Relaxed surfaces of InBrF2 (C2221)

Miller indices refer to the conventional cell with roughly a = 11.1 Å, b = 5.2 Å, c = 5.2 Å. A slab's termination, or an adsorbate's site, needn't be the most stable one. Unless it was free, the lattice is the bulk crystal's, which may come from another functional.

A (100) slab (6 Br, 12 F and 6 In atoms), relaxed in r2SCAN:
24
Lattice="5.1308 0 0 0 5.2968 0 0 0 30.6451" pbc="T T F"
Br 2.459 0.004 6.647
In 2.458 0.003 9.072
F 3.811 1.625 9.358
F 1.109 3.675 9.356
F 1.209 1.043 10.354
F 3.707 4.256 10.354
In 5.025 2.651 10.698
Br 3.736 1.304 12.597
Br 1.183 3.995 12.596
In 2.459 2.648 14.499
F 1.104 1.069 14.793
F 3.813 4.229 14.793
F 3.669 1.58 15.852
F 1.247 3.717 15.852
In 5.024 0 16.146
Br 1.17 1.344 18.048
Br 3.748 3.95 18.049
In 2.459 5.294 19.947
F 3.775 1.605 20.291
F 1.142 3.689 20.291
F 1.245 1.024 21.288
F 3.674 4.27 21.289
In 5.024 2.646 21.573
Br 5.025 2.645 23.998

A (100) slab (8 Br, 16 F and 8 In atoms), relaxed in r2SCAN with the first 14 atoms held:
32
Lattice="5.1308 0 0 0 5.2968 0 0 0 36.0801" pbc="T T F"
In 2.565 2.648 14.499
F 1.212 1.067 14.792
F 3.919 4.23 14.792
F 3.778 1.582 15.853
F 1.353 3.715 15.853
In 0 0 16.146
Br 1.283 1.347 18.04
Br 3.848 3.949 18.04
In 2.565 0 19.934
F 3.919 1.582 20.227
F 1.212 3.715 20.227
F 1.353 1.067 21.288
F 3.778 4.23 21.288
In 0 2.648 21.581
Br 2.56 0.019 6.647
In 2.564 0.007 9.071
F 3.914 1.631 9.36
F 1.218 3.677 9.354
F 3.818 4.263 10.349
F 1.313 1.045 10.355
In 0.001 2.656 10.697
Br 3.841 1.308 12.595
Br 1.289 3.998 12.596
Br 3.854 1.299 23.484
Br 1.276 3.989 23.485
In 2.567 2.641 25.383
F 1.252 1.034 25.731
F 3.878 4.251 25.725
F 3.784 1.62 26.726
F 1.349 3.666 26.72
In 5.13 5.29 27.009
Br 5.125 5.278 29.433
